Relaxed surfaces of Ho5Os4Ge10 (P4/mbm)

Miller indices refer to the conventional cell with roughly a = 13.0 Å, c = 4.3 Å. A slab's termination, or an adsorbate's site, needn't be the most stable one. Unless it was free, the lattice is the bulk crystal's, which may come from another functional.

A (301) slab (80 Ge, 40 Ho and 32 Os atoms), relaxed in r2SCAN:
152
Lattice="12.9952 0 0 0 18.2777 0 0 0 27.4663" pbc="T T F"
Os 0.493 11.24 7.935
Ge 12.166 17.511 7.935
Ge 6.283 1.344 8.304
Ge 11.012 11.09 8.286
Ho 10.77 1.744 8.398
Ge 10.691 4.737 8.36
Ho 11.525 14.422 8.368
Ge 2.679 10.515 8.474
Ho 2.208 13.475 8.489
Ge 5.158 14.043 8.462
Ho 6.587 16.686 8.518
Ge 10.772 7.231 8.613
Os 9.923 16.861 8.564
Ge 2.053 4.367 8.783
Ge 2.108 7.093 8.831
Os 3.5 16.165 8.783
Ge 0.997 16.101 8.936
Ho 1.37 1.011 9.169
Os 6.24 3.519 9.289
Os 12.804 3.646 9.283
Ge 7.462 9.629 9.472
Os 9.836 9.221 9.605
Ge 8.529 0.153 9.682
Ge 12.901 6.09 9.683
Ge 8.942 15.054 9.749
Ge 4.338 18.189 9.718
Ge 8.623 3.515 9.775
Ho 8.074 6.562 9.809
Ho 0.031 9.093 9.799
Ho 8.727 12.144 9.819
Ho 4.452 5.809 9.858
Ge 3.969 2.977 10.015
Ge 12.919 12.083 10.04
Os 3.249 8.823 10.057
Ge 5.66 8.387 10.501
Ho 4.993 11.573 10.486
Os 6.728 14.329 10.581
Ge 4.334 14.849 10.644
Os 0.268 14.351 10.736
Ge 12.077 2.021 10.939
Ho 11.411 17.096 10.964
Ge 10.809 13.934 11.231
Os 9.676 1.582 11.254
Ge 10.9 10.616 11.326
Ho 6.47 1.378 11.436
Ho 10.827 4.62 11.366
Ge 2.514 13.375 11.439
Ge 6.636 16.641 11.366
Os 3.28 1.193 11.524
Ge 10.468 7.633 11.457
Ho 2.231 16.578 11.471
Ge 6.43 4.342 11.557
Ge 2.114 10.288 11.644
Ge 2.169 7.148 11.684
Ho 1.517 3.989 11.877
Ge 0.857 0.746 12.122
Os 12.785 6.772 12.105
Os 6.269 6.681 12.25
Ge 7.378 12.655 12.318
Ge 8.669 6.349 12.742
Ho 8.098 9.554 12.661
Ge 8.573 3.126 12.767
Ge 3.935 5.812 12.842
Os 9.783 12.194 12.791
Ge 0.027 9.066 12.887
Ho 8.743 15.102 12.944
Ge 9.093 18.183 12.946
Ge 4.399 2.887 12.958
Ho 4.356 8.836 13.038
Ho 12.971 12.065 13.01
Ge 0.007 15.055 13.049
Os 3.219 11.841 13.165
Ge 4.329 17.86 13.24
Ho 4.975 14.598 13.501
Ge 5.639 11.354 13.585
Os 6.724 17.4 13.619
Os 0.226 17.347 13.847
Ge 12.137 5.115 13.881
Ho 11.472 1.871 13.965
Ge 10.827 16.888 14.226
Os 9.716 4.629 14.301
Ge 6.505 1.414 14.417
Ho 10.853 7.634 14.428
Ho 2.245 1.368 14.522
Ho 6.474 4.404 14.456
Ge 10.896 13.582 14.508
Ge 2.595 16.564 14.521
Ge 6.525 7.403 14.579
Ge 10.433 10.658 14.624
Os 3.285 4.276 14.675
Ge 2.172 10.12 14.725
Ge 2.076 13.344 14.699
Ho 1.601 6.916 14.805
Ge 0.88 3.815 15.148
Os 12.767 9.789 15.216
Ge 7.354 15.724 15.344
Os 6.287 9.697 15.361
Ho 8.014 12.481 15.589
Ge 8.612 6.182 15.823
Ge 8.667 9.322 15.782
Ge 12.927 12.128 15.91
Os 9.778 15.277 15.942
Ge 9.012 3.095 16.027
Ge 3.971 8.837 16.009
Ho 12.967 15.092 16.03
Ho 8.729 18.169 15.995
Ge 4.402 5.854 16.14
Ho 4.329 11.85 16.1
Ge 0.139 18.106 16.1
Ge 4.312 2.536 16.236
Os 3.178 14.887 16.212
Ge 5.579 14.449 16.527
Ho 4.914 17.652 16.502
Os 6.765 2.119 16.73
Ge 10.832 1.62 16.822
Os 0.23 2.14 16.885
Ho 11.491 4.897 16.98
Ge 12.158 8.083 16.966
Ge 6.421 4.386 17.426
Os 9.747 7.647 17.41
Ge 10.467 13.493 17.451
Ho 2.23 4.326 17.647
Ho 10.949 10.661 17.608
Ge 2.444 1.416 17.717
Ho 6.529 7.377 17.668
Ho 1.576 9.908 17.657
Ge 2.125 12.954 17.691
Ge 10.836 16.558 17.748
Ge 6.403 10.38 17.784
Ge 2.032 16.317 17.785
Os 3.338 7.248 17.862
Ge 0.964 6.841 17.994
Os 6.307 12.824 18.183
Os 12.738 12.951 18.178
Ho 7.868 15.459 18.297
Ge 7.495 0.369 18.53
Ge 8.606 9.377 18.635
Os 9.998 0.305 18.683
Ge 8.55 12.103 18.684
Ge 4.275 9.238 18.853
Os 3.426 17.887 18.902
Ho 0.089 18.062 18.948
Ge 11.655 2.426 19.004
Ho 8.706 2.995 18.978
Ge 9.177 5.955 18.992
Ho 5.027 2.047 19.098
Ge 4.193 11.733 19.106
Ho 4.273 14.725 19.068
Ge 4.515 5.38 19.18
Ge 12.781 15.126 19.163
Os 6.991 5.23 19.531
Ge 5.668 17.237 19.531

A (111) slab (60 Ge, 30 Ho and 24 Os atoms), relaxed in r2SCAN with the first 51 atoms held:
114
Lattice="13.6832 0 0 1.3415 13.6173 0 0 0 27.4909" pbc="T T F"
Ge 2.8 2.103 11.555
Ge 5.403 6.956 11.61
Ho 3.37 9.255 11.628
Ge 9.879 9.389 11.555
Ge 1.281 11.503 11.61
Ge 7.008 12.552 11.553
Ge 11.768 0.128 11.671
Ge 7.452 4.891 11.671
Os 1.783 4.445 11.937
Os 12.111 8.147 11.937
Os 5.06 1.293 12.082
Ho 10.22 3.062 12.055
Os 9.296 11.718 12.082
Ge 2.367 6.659 12.832
Ge 14.371 8.511 12.832
Ho 13.801 2.027 12.968
Ho 4.829 4.377 12.968
Ho 9.541 6.727 12.968
Ho 6.951 9.585 12.968
Ho 12.342 11.186 12.968
Ho 4.049 12.786 12.968
Ge 8.971 0.243 13.104
Ge 7.292 2.095 13.104
Ho 13.122 5.692 13.881
Os 4.598 7.461 13.854
Os 1.705 10.653 13.854
Os 11.231 0.607 13.999
Os 7.876 4.309 13.999
Ge 4.256 1.798 14.326
Ge 2.207 3.863 14.264
Ge 11.574 8.626 14.264
Ge 9.719 10.868 14.326
Ho 7.63 13.116 14.308
Ge 6.859 6.651 14.381
Ge 3.992 9.819 14.383
Ge 14.804 12.982 14.381
Ge 11.837 2.846 14.909
Ge 10.163 4.693 14.909
Ge 1.458 0.887 15.438
Ge 8.538 8.173 15.438
Ge 5.666 11.336 15.436
Ge 4.061 5.74 15.493
Ho 2.029 8.04 15.511
Ge 13.623 10.287 15.493
Ge 6.111 3.675 15.554
Ge 11.768 12.53 15.554
Os 0.442 3.229 15.82
Os 10.769 6.932 15.82
Ho 8.879 1.846 15.938
Os 3.719 0.078 15.965
Os 7.954 10.502 15.965
Ge 7.55 0.642 7.433
Ge 4.276 3.598 7.616
Ge 11.512 10.711 7.616
Os 3.204 5.655 8.23
Os 13.454 9.443 8.23
Os 6.335 2.507 8.276
Os 10.628 12.867 8.276
Ge 3.928 7.925 8.825
Ge 2.101 9.941 8.825
Ge 10.611 1.176 8.932
Ge 8.381 3.636 8.932
Ho 1.479 3.4 9.067
Ho 6.125 5.683 9.097
Ho 11.041 7.947 9.067
Ho 13.769 12.347 9.097
Ho 4.102 0.451 9.434
Ho 8.363 10.846 9.434
Ge 1.097 0.632 10.007
Ho 0.841 6.963 10.045
Ge 8.249 7.839 10.007
Os 5.972 8.657 10.039
Os 3.03 11.903 10.039
Os 12.589 1.762 10.136
Os 9.158 5.547 10.136
Ge 5.335 11.036 10.139
Ho 7.684 0.764 10.358
Ge 5.591 3.004 10.467
Ge 3.515 5.171 10.462
Ge 13.003 9.8 10.462
Ge 11.05 12.078 10.467
Ge 13.15 4.039 10.98
Ge 11.479 5.882 10.98
Ho 3.527 3.219 16.639
Ho 5.518 8.343 16.617
Ho 11.061 10.003 16.639
Ho 2.673 11.482 16.617
Ge 0.991 5.411 16.793
Ge 12.994 7.264 16.793
Ho 12.538 0.845 16.903
Ho 8.241 5.586 16.903
Ge 5.895 0.883 16.995
Ge 8.969 12.589 16.995
Ho 11.7 4.403 17.458
Os 3.178 6.235 17.779
Os 14.029 9.36 17.779
Os 6.504 3.082 17.93
Ge 5.488 5.417 17.927
Ge 13.441 11.739 17.927
Os 11.217 12.979 17.93
Ge 2.85 8.784 18.108
Ho 6.291 11.902 18.093
Ge 1.055 2.631 18.207
Ge 10.234 7.601 18.207
Ge 2.904 0.746 18.265
Ge 8.54 9.625 18.265
Ge 10.499 1.68 18.613
Ge 8.872 3.475 18.613
Ho 7.778 0.848 19.292
Ge 2.679 4.323 19.302
Ho 0.904 7.02 19.271
Ge 12.077 9.051 19.302
Ge 4.576 2.527 19.372
Ge 10.475 11.115 19.372

A (211) slab (60 Ge, 30 Ho and 24 Os atoms), relaxed in r2SCAN with the first 43 atoms held:
114
Lattice="13.6832 0 0 -2.6829 15.3329 0 0 0 26.9017" pbc="T T F"
Ge 7.48 14.746 11.535
Ge 10.232 3.64 11.576
Ho 4.947 8.752 11.642
Ge -0.476 13.716 11.746
Ge 12.121 8.721 11.791
Ge 1.026 1.272 12.139
Ho 8.2 1.42 12.176
Os 3.257 2.57 12.194
Ho 9.659 6.479 12.237
Os 2.377 10.387 12.279
Ho 11.118 11.537 12.298
Ge 4.609 11.685 12.335
Ge 7.196 4.236 12.683
Ge 3.428 14.574 12.728
Ho 0.687 4.205 12.832
Ge 9.086 9.317 12.897
Ge 9.154 13.545 12.938
Ge 5.518 2.444 13.152
Os -0.978 6.805 13.217
Os -2.241 14.486 13.239
Ge 7.036 7.304 13.361
Ge 1.573 12.42 13.355
Ho 4.268 5.438 13.453
Ho 11.78 1.441 13.556
Ge 2.983 8.452 13.727
Ge 6.288 10.48 13.742
Os 9.428 3.72 13.874
Os 8.548 11.397 14.047
Ho 0.805 15.225 13.961
Ge 11.688 4.636 14.18
Ge 1.31 6.665 14.195
Ho 6.196 13.676 14.366
Ho 0.025 9.679 14.469
Ge 2.72 2.697 14.567
Ge 10.94 7.813 14.561
Os 6.534 0.631 14.683
Os 5.271 8.311 14.705
Ge -1.225 12.672 14.77
Ge 8.822 1.572 14.984
Ge 8.891 5.799 15.025
Ho 3.606 10.911 15.09
Ge 0.865 0.543 15.194
Ge 10.78 10.88 15.239
Ge 2.643 13.502 7.755
Ge 1.073 11.533 8.363
Os 4.412 0.211 8.78
Ge -0.347 14.392 8.788
Ho -1.376 9.585 8.911
Ho 6.457 15.079 8.897
Ho 11.216 4.349 9.02
Ge 4.522 12.369 9.189
Ge 10.449 7.111 9.313
Ho 2.192 2.078 9.37
Ge 8.675 2.604 9.431
Ge 10.308 11.523 9.623
Ge 8.384 5.141 9.752
Ge 2.891 10.346 9.8
Os -0.917 12.264 9.763
Ge 6.534 0.405 10.004
Os 0.368 4.493 9.978
Ge 13.059 2.327 10.322
Ho 5.638 3.321 10.273
Os 10.78 1.52 10.424
Ge 4.387 6.256 10.439
Ho 10.418 14.593 10.43
Os 9.973 9.164 10.536
Ge 7.661 8.385 10.607
Ge 2.716 4.543 10.721
Ho 2.048 13.118 10.696
Ge 12.437 5.879 11.012
Ge 4.042 0.537 11.143
Os 5.21 13.762 11.107
Os 6.68 6.141 11.19
Ge 0.165 10.458 11.229
Ho 7.59 11.567 11.158
Ho 1.443 7.523 11.258
Ho 8.336 8.594 15.528
Ho 6.854 3.64 15.646
Os 1.973 4.72 15.657
Os 1.044 12.536 15.702
Ge 3.311 13.793 15.76
Ho 9.707 13.788 15.777
Ge -0.243 3.46 15.851
Ge 4.779 1.473 16.102
Ho -0.572 6.31 16.299
Ge 5.775 6.431 16.294
Ge 7.806 11.409 16.392
Ho 2.971 7.572 16.608
Os 12.776 1.28 16.67
Ho 10.438 3.576 16.658
Os 11.37 8.998 16.702
Ge 0.078 14.506 16.707
Ge 10.425 0.493 16.773
Ge 4.024 4.684 17.033
Ge 5.755 9.334 16.967
Ge 1.576 10.589 17.156
Os 8.033 6.002 17.324
Ge 10.374 6.731 17.307
Ho 2.188 2.157 17.376
Ge 4.96 12.685 17.411
Os 7.196 13.529 17.398
Ho 7.376 0.514 17.463
Ge -0.025 8.802 17.493
Ho -1.378 11.786 17.707
Os 3.895 10.566 17.868
Os 5.212 2.693 18.08
Ge 9.533 9.928 18.063
Ge -2.469 15.15 18.218
Ge 7.668 8.137 18.421
Ge 6.922 4.277 18.51
Ge 9.161 12.465 18.457
Ho 2.112 13.086 18.461
Os -0.215 14.709 18.99
Ge 4.364 0.786 19.254
